Relaxed structures: R-3m NaLuS2(0001) on R-3m NaHF2(01-12)

8 cells of NaLuS2(0001) on 6 of NaHF2(01-12), with [1-100] along [2-1-10]; the film is strained by +0.4% and −3.6% in the plane and +1.3% along its normal. The learned potential PET-MAD placed the film on the substrate, for up to three pairs of terminations. DFT then relaxed up to 6 Å on each side of the interface, with the rest of the substrate held and the rest of the film rigid, and the same atoms of each slab alone.

The interface (84 F, 42 H, 24 Lu, 66 Na and 48 S atoms), relaxed in r2SCAN+rVV10:
264
Lattice="6.7182 0 0 0 14.9027 0 0 0 51.2" pbc="T T F"
F 1.679 1.583 6.718
F 5.038 1.583 6.718
F 1.679 6.551 6.718
F 5.038 6.551 6.718
F 1.679 11.518 6.718
F 5.038 11.518 6.718
H 1.678 0.558 7.075
H 5.037 0.558 7.075
H 1.678 5.526 7.075
H 5.037 5.526 7.075
H 1.678 10.493 7.075
H 5.037 10.493 7.075
Na 3.358 2.957 7.155
Na 6.717 2.957 7.155
Na 3.358 7.924 7.155
Na 6.717 7.924 7.155
Na 3.358 12.892 7.155
Na 6.717 12.892 7.155
F 1.679 4.415 7.49
F 5.038 4.415 7.49
F 1.679 9.383 7.49
F 5.038 9.383 7.49
F 1.679 14.351 7.49
F 5.038 14.351 7.49
F 3.358 2.78 9.401
F 6.717 2.78 9.401
F 3.358 7.748 9.401
F 6.717 7.748 9.401
F 3.358 12.715 9.401
F 6.717 12.715 9.401
H 3.358 1.742 9.841
H 6.717 1.742 9.841
Na 1.677 4.23 9.796
Na 5.037 4.23 9.796
H 3.358 6.709 9.841
H 6.717 6.709 9.841
Na 1.677 9.197 9.796
Na 5.037 9.197 9.796
H 3.358 11.677 9.841
H 6.717 11.677 9.841
Na 1.677 14.165 9.796
Na 5.037 14.165 9.796
F 3.358 0.694 10.271
F 6.717 0.694 10.271
F 3.358 5.662 10.271
F 6.717 5.662 10.271
F 3.358 10.629 10.271
F 6.717 10.629 10.271
F 1.68 3.954 12.08
F 5.039 3.954 12.08
F 1.68 8.922 12.08
F 5.039 8.922 12.08
F 1.68 13.889 12.08
F 5.039 13.889 12.08
Na 0 0.425 12.523
Na 3.359 0.425 12.523
H 1.68 2.909 12.523
H 5.039 2.909 12.523
Na 0 5.392 12.523
Na 3.359 5.392 12.523
H 1.68 7.876 12.523
H 5.039 7.876 12.523
Na 0 10.36 12.523
Na 3.359 10.36 12.523
H 1.68 12.844 12.523
H 5.039 12.844 12.523
F 1.68 1.863 12.967
F 5.039 1.863 12.967
F 1.68 6.83 12.967
F 5.039 6.83 12.967
F 1.68 11.798 12.967
F 5.039 11.798 12.967
F 0 0.122 14.758
F 3.359 0.122 14.758
F 0 5.09 14.758
F 3.359 5.09 14.758
F 0 10.058 14.758
F 3.359 10.058 14.758
Na 1.68 1.56 15.201
Na 5.039 1.56 15.201
H 0 4.044 15.201
H 3.359 4.044 15.201
Na 1.68 6.528 15.201
Na 5.039 6.528 15.201
H 0 9.012 15.201
H 3.359 9.012 15.201
Na 1.68 11.496 15.201
Na 5.039 11.496 15.201
H 0 13.979 15.201
H 3.359 13.979 15.201
F 0 2.998 15.645
F 3.359 2.998 15.645
F 0 7.966 15.645
F 3.359 7.966 15.645
F 0 12.934 15.645
F 3.359 12.934 15.645
F 1.68 1.258 17.436
F 5.039 1.258 17.436
F 1.68 6.226 17.436
F 5.039 6.226 17.436
F 1.68 11.193 17.436
F 5.039 11.193 17.436
H 1.68 0.212 17.88
H 5.039 0.212 17.88
Na 0 2.696 17.88
Na 3.359 2.696 17.88
H 1.68 5.18 17.88
H 5.039 5.18 17.88
Na 0 7.664 17.88
Na 3.359 7.664 17.88
H 1.68 10.148 17.88
H 5.039 10.148 17.88
Na 0 12.631 17.88
Na 3.359 12.631 17.88
F 1.68 4.134 18.323
F 5.039 4.134 18.323
F 1.68 9.102 18.323
F 5.039 9.102 18.323
F 1.68 14.069 18.323
F 5.039 14.069 18.323
F 0.002 2.358 20.142
F 3.305 2.477 20.14
F 6.708 7.403 20.148
F 0.068 12.415 20.148
F 3.367 7.44 20.193
F 3.421 12.43 20.182
H 3.357 1.402 20.37
H 3.389 6.365 20.433
H 3.376 11.351 20.406
Na 5.061 3.786 20.632
Na 1.595 3.894 20.554
H 6.659 6.284 20.593
Na 1.606 8.832 20.6
Na 5.108 8.878 20.583
H 0.051 11.31 20.627
Na 1.697 13.818 20.604
Na 5.168 13.826 20.624
F 3.416 0.294 20.69
H 0.058 1.36 20.712
F 3.329 10.232 20.7
F 3.375 5.252 20.767
F 6.636 5.278 20.969
F 0.028 10.328 21.047
F 0.125 0.378 21.25
Na 3.587 0.632 22.801
Na 3.254 10.304 22.844
F 1.727 3.775 22.858
Na 3.062 5.565 22.88
F 5.07 9.014 22.911
F 5.191 2.138 22.975
F 5.056 13.896 23.032
F 1.636 8.819 23.171
H 1.785 2.793 23.259
H 4.757 8.023 23.35
F 1.922 13.98 23.324
H 4.893 3.132 23.423
H 1.335 7.673 23.352
F 1.617 11.727 23.427
H 1.742 12.848 23.371
H 4.836 12.821 23.441
F 1.229 6.621 23.613
Na 6.7 0.498 23.664
F 1.964 1.732 23.814
F 4.527 4.155 23.784
F 4.369 7.052 23.786
F 4.614 11.78 23.761
Na 6.49 10.367 24.142
Na 5.98 5.746 24.917
Na 2.702 3.732 25.216
Na 2.668 7.661 25.23
Na 2.794 11.558 25.338
Na 2.583 0.184 25.375
S 0.415 0.214 26.839
S 0.454 3.941 26.798
S 3.8 5.77 26.806
S 0.433 7.667 26.784
S 3.831 9.538 26.759
S 0.467 11.4 26.789
S 3.832 2.042 26.869
S 3.834 13.302 26.892
Lu 1.58 2.075 28.328
Lu 4.965 3.927 28.311
Lu 1.574 5.8 28.311
Lu 4.957 7.666 28.282
Lu 1.583 9.53 28.286
Lu 4.978 11.393 28.293
Lu 1.577 13.259 28.342
Lu 4.972 0.221 28.366
S 2.72 0.218 29.845
S 6.096 2.095 29.846
S 2.735 3.949 29.813
S 6.081 5.812 29.802
S 2.739 7.671 29.785
S 6.089 9.52 29.791
S 2.743 11.373 29.798
S 6.09 13.233 29.841
Na 0.511 0.214 31.626
Na 3.87 2.077 31.626
Na 0.511 3.94 31.626
Na 3.87 5.803 31.626
Na 0.511 7.666 31.626
Na 3.87 9.529 31.626
Na 0.511 11.392 31.626
Na 3.87 13.254 31.626
S 4.975 0.214 33.433
S 1.616 2.077 33.433
S 4.975 3.94 33.433
S 1.616 5.803 33.433
S 4.975 7.666 33.433
S 1.616 9.529 33.433
S 4.975 11.392 33.433
S 1.616 13.254 33.433
Lu 2.751 0.214 34.937
Lu 6.11 2.077 34.937
Lu 2.751 3.94 34.937
Lu 6.11 5.803 34.937
Lu 2.751 7.666 34.937
Lu 6.11 9.529 34.937
Lu 2.751 11.391 34.937
Lu 6.11 13.254 34.937
S 0.525 0.214 36.44
S 3.884 2.076 36.44
S 0.525 3.939 36.44
S 3.884 5.802 36.44
S 0.525 7.665 36.44
S 3.884 9.528 36.44
S 0.525 11.391 36.44
S 3.884 13.254 36.44
Na 4.989 0.214 38.247
Na 1.63 2.077 38.247
Na 4.989 3.94 38.247
Na 1.63 5.803 38.247
Na 4.989 7.666 38.247
Na 1.63 9.529 38.247
Na 4.989 11.392 38.247
Na 1.63 13.254 38.247
S 2.749 0.214 40.037
S 6.138 2.076 40.029
S 2.749 3.94 40.037
S 6.138 5.802 40.029
S 2.749 7.666 40.037
S 6.138 9.528 40.029
S 2.749 11.391 40.037
S 6.138 13.254 40.029
Lu 3.924 2.075 41.525
Lu 3.924 5.801 41.525
Lu 3.924 9.527 41.525
Lu 3.924 13.252 41.525
Lu 0.524 0.211 41.563
Lu 0.524 3.937 41.563
Lu 0.524 7.662 41.563
Lu 0.524 11.388 41.563
S 5.045 0.214 43.041
S 5.045 3.939 43.041
S 5.045 7.665 43.041
S 5.045 11.391 43.041
S 1.68 2.076 43.076
S 1.68 5.802 43.076
S 1.68 9.527 43.076
S 1.68 13.253 43.076
Na 2.862 0.213 44.472
Na 2.862 3.938 44.472
Na 2.862 7.664 44.472
Na 2.862 11.389 44.472

The strained slab of R-3m NaLuS2(0001) alone (24 Lu, 24 Na and 48 S atoms), relaxed in r2SCAN+rVV10:
96
Lattice="6.7182 0 0 0 14.9027 0 0 0 33.6" pbc="T T F"
Na 2.647 0.213 7.257
Na 2.648 3.939 7.256
Na 2.648 7.664 7.256
Na 2.647 11.39 7.256
S 0.463 0.213 8.695
S 3.835 2.076 8.661
S 0.463 3.939 8.695
S 3.835 5.801 8.661
S 0.463 7.665 8.695
S 3.835 9.527 8.661
S 0.464 11.39 8.695
S 3.835 13.253 8.661
Lu 4.992 0.213 10.16
Lu 1.585 2.076 10.197
Lu 4.991 3.939 10.16
Lu 1.585 5.801 10.197
Lu 4.991 7.664 10.159
Lu 1.586 9.527 10.198
Lu 4.992 11.39 10.159
Lu 1.586 13.253 10.199
S 2.766 0.213 11.674
S 6.091 2.076 11.68
S 2.765 3.939 11.674
S 6.091 5.802 11.68
S 2.765 7.664 11.674
S 6.091 9.527 11.68
S 2.766 11.39 11.674
S 6.091 13.253 11.68
Na 0.526 0.213 13.486
Na 3.885 2.075 13.486
Na 0.526 3.938 13.486
Na 3.885 5.801 13.486
Na 0.526 7.664 13.486
Na 3.885 9.527 13.486
Na 0.526 11.39 13.486
Na 3.885 13.252 13.486
S 4.99 0.213 15.293
S 1.631 2.075 15.293
S 4.99 3.938 15.293
S 1.631 5.801 15.293
S 4.99 7.664 15.293
S 1.631 9.527 15.293
S 4.99 11.39 15.293
S 1.631 13.252 15.293
Lu 2.767 0.212 16.797
Lu 6.126 2.075 16.797
Lu 2.767 3.938 16.797
Lu 6.126 5.801 16.797
Lu 2.767 7.664 16.797
Lu 6.126 9.527 16.797
Lu 2.767 11.389 16.797
Lu 6.126 13.252 16.797
S 0.54 0.212 18.3
S 3.899 2.075 18.3
S 0.54 3.938 18.3
S 3.899 5.8 18.3
S 0.54 7.663 18.3
S 3.899 9.526 18.3
S 0.54 11.389 18.3
S 3.899 13.252 18.3
Na 5.005 0.213 20.107
Na 1.646 2.075 20.107
Na 5.005 3.938 20.107
Na 1.646 5.801 20.107
Na 5.005 7.664 20.107
Na 1.646 9.527 20.107
Na 5.005 11.39 20.107
Na 1.646 13.252 20.107
S 2.764 0.212 21.898
S 6.153 2.075 21.89
S 2.764 3.938 21.898
S 6.153 5.8 21.89
S 2.764 7.664 21.898
S 6.153 9.526 21.89
S 2.764 11.389 21.898
S 6.153 13.252 21.89
Lu 0.539 0.209 23.423
Lu 3.939 2.074 23.385
Lu 0.539 3.935 23.423
Lu 3.939 5.799 23.385
Lu 0.539 7.66 23.423
Lu 3.939 9.525 23.385
Lu 0.539 11.386 23.423
Lu 3.939 13.251 23.385
S 5.06 0.212 24.901
S 1.696 2.074 24.937
S 5.06 3.937 24.901
S 1.696 5.8 24.937
S 5.06 7.663 24.901
S 1.696 9.525 24.937
S 5.06 11.389 24.901
S 1.696 13.251 24.937
Na 2.878 0.211 26.332
Na 2.878 3.936 26.332
Na 2.878 7.662 26.332
Na 2.878 11.388 26.332
